Relaxed structures: Fm-3m NaBr(100) on Fm-3m CaTe(100)

5 cells of NaBr(100) on 4 of CaTe(100), with [031] along [011]; the film is strained by −3.4% and −3.4% in the plane and +1.4% along its normal. The learned potential PET-MAD placed the film on the substrate, for up to three pairs of terminations. DFT then relaxed up to 6 Å on each side of the interface, with the rest of the substrate held and the rest of the film rigid, and the same atoms of each slab alone.

The interface (35 Br, 24 Ca, 35 Na and 24 Te atoms), relaxed in r2SCAN+rVV10:
118
Lattice="8.994 0 0 0 8.994 0 0 0 51.2" pbc="T T F"
Te 0.003 -0.001 6.811
Te 4.5 -0.001 6.811
Te 0.003 4.496 6.811
Te 4.5 4.496 6.811
Ca 2.253 2.248 6.976
Ca 6.75 2.248 6.976
Ca 2.253 6.745 6.976
Ca 6.75 6.745 6.976
Ca 0.007 0.003 10.016
Ca 4.504 0.003 10.016
Ca 0.007 4.5 10.016
Ca 4.504 4.5 10.016
Te 2.251 2.25 10.068
Te 6.748 2.25 10.068
Te 2.251 6.747 10.068
Te 6.748 6.747 10.068
Te 0 0 13.222
Te 4.497 0 13.222
Ca 2.248 2.248 13.222
Ca 6.745 2.248 13.222
Te 0 4.497 13.222
Te 4.497 4.497 13.222
Ca 2.248 6.745 13.222
Ca 6.745 6.745 13.222
Ca 0 0 16.401
Ca 4.497 0 16.401
Te 2.248 2.248 16.401
Te 6.745 2.248 16.401
Ca 0 4.497 16.401
Ca 4.497 4.497 16.401
Te 2.248 6.745 16.401
Te 6.745 6.745 16.401
Te 8.985 4.494 19.527
Te 0.005 8.988 19.526
Ca 2.265 2.246 19.602
Ca 6.726 2.243 19.602
Te 4.502 4.497 19.587
Ca 2.26 6.727 19.6
Ca 6.729 6.753 19.601
Te 4.488 8.985 19.586
Ca 8.984 0.003 22.589
Ca 0.002 4.48 22.593
Te 2.241 2.233 22.781
Te 6.751 2.248 22.783
Ca 4.556 4.501 22.778
Te 2.22 6.682 22.794
Te 6.761 6.795 22.798
Ca 4.43 8.971 22.772
Br 5.235 4.831 25.916
Br 3.667 8.578 25.957
Na 2.593 5.871 26.126
Na 6.311 7.532 26.131
Na 4.443 2.211 26.422
Br 8.949 6.695 26.395
Na 0.934 0.442 26.542
Br 7.192 1.233 26.514
Br 1.697 3.17 26.515
Na 7.958 3.957 26.521
Br 2.663 5.839 29.279
Br 6.231 7.552 29.28
Br 0.896 0.396 29.418
Na 7.155 1.255 29.399
Br 4.444 2.202 29.352
Na 1.731 3.143 29.4
Br 7.991 4 29.41
Na 5.306 4.896 29.387
Na 8.944 6.694 29.351
Na 3.586 8.498 29.367
Na 0.847 0.4 32.355
Br 7.143 1.299 32.355
Na 4.445 2.199 32.355
Br 1.746 3.098 32.355
Na 8.042 3.997 32.355
Br 5.344 4.897 32.355
Na 2.646 5.796 32.355
Br 8.942 6.696 32.355
Na 6.244 7.595 32.355
Br 3.545 8.494 32.355
Br 0.847 0.4 35.343
Na 7.143 1.299 35.343
Br 4.445 2.199 35.343
Na 1.746 3.098 35.343
Br 8.042 3.997 35.343
Na 5.344 4.897 35.343
Br 2.646 5.796 35.343
Na 8.942 6.696 35.343
Br 6.244 7.595 35.343
Na 3.545 8.494 35.343
Na 0.847 0.4 38.33
Br 7.143 1.299 38.33
Na 4.445 2.199 38.33
Br 1.746 3.098 38.33
Na 8.042 3.997 38.33
Br 5.344 4.897 38.33
Na 2.646 5.796 38.33
Br 8.942 6.696 38.33
Na 6.244 7.595 38.33
Br 3.545 8.494 38.33
Br 0.853 0.398 41.297
Na 7.153 1.301 41.337
Br 4.451 2.197 41.297
Na 1.756 3.099 41.337
Br 8.049 3.996 41.297
Na 5.354 4.898 41.337
Br 2.652 5.795 41.297
Na 8.952 6.697 41.337
Br 6.25 7.593 41.297
Na 3.555 8.496 41.337
Na 0.855 0.398 44.226
Na 4.452 2.196 44.226
Na 8.05 3.995 44.226
Na 2.654 5.794 44.226
Na 6.251 7.593 44.226
Br 7.15 1.295 44.382
Br 1.753 3.094 44.382
Br 5.351 4.893 44.382
Br 8.949 6.692 44.382
Br 3.552 8.491 44.382

The strained slab of Fm-3m NaBr(100) alone (35 Br and 35 Na atoms), relaxed in r2SCAN+rVV10:
70
Lattice="8.994 0 0 0 8.994 0 0 0 32" pbc="T T F"
Br 7.132 1.282 6.965
Br 1.736 3.081 6.968
Br 5.334 4.881 6.966
Br 8.931 6.679 6.964
Br 3.535 8.477 6.965
Na 0.838 0.387 7.127
Na 4.436 2.185 7.125
Na 8.033 3.981 7.128
Na 2.637 5.78 7.127
Na 6.233 7.581 7.125
Br 0.831 0.383 10.044
Na 7.128 1.285 9.999
Br 4.429 2.184 10.041
Na 1.731 3.084 10.003
Br 8.027 3.982 10.046
Na 5.331 4.882 9.997
Br 2.631 5.779 10.044
Na 8.93 6.682 9.989
Br 6.229 7.578 10.043
Na 3.532 8.481 9.989
Na 0.828 0.387 13.009
Br 7.124 1.286 13.009
Na 4.426 2.186 13.009
Br 1.728 3.085 13.009
Na 8.024 3.985 13.009
Br 5.325 4.884 13.009
Na 2.627 5.783 13.009
Br 8.923 6.683 13.009
Na 6.225 7.582 13.009
Br 3.526 8.482 13.009
Br 0.828 0.387 15.997
Na 7.124 1.286 15.997
Br 4.426 2.186 15.997
Na 1.728 3.085 15.997
Br 8.024 3.985 15.997
Na 5.325 4.884 15.997
Br 2.627 5.783 15.997
Na 8.923 6.683 15.997
Br 6.225 7.582 15.997
Na 3.526 8.482 15.997
Na 0.828 0.387 18.984
Br 7.124 1.286 18.984
Na 4.426 2.186 18.984
Br 1.728 3.085 18.984
Na 8.024 3.985 18.984
Br 5.325 4.884 18.984
Na 2.627 5.783 18.984
Br 8.923 6.683 18.984
Na 6.225 7.582 18.984
Br 3.526 8.482 18.984
Br 0.835 0.386 21.951
Na 7.134 1.288 21.991
Br 4.432 2.184 21.951
Na 1.738 3.087 21.991
Br 8.03 3.983 21.951
Na 5.335 4.886 21.991
Br 2.633 5.782 21.951
Na 8.933 6.684 21.991
Br 6.231 7.581 21.951
Na 3.536 8.483 21.991
Na 0.836 0.385 24.88
Na 4.434 2.184 24.88
Na 8.031 3.983 24.88
Na 2.635 5.781 24.88
Na 6.232 7.58 24.88
Br 7.131 1.283 25.036
Br 1.735 3.082 25.036
Br 5.332 4.88 25.036
Br 8.93 6.679 25.036
Br 3.534 8.478 25.036
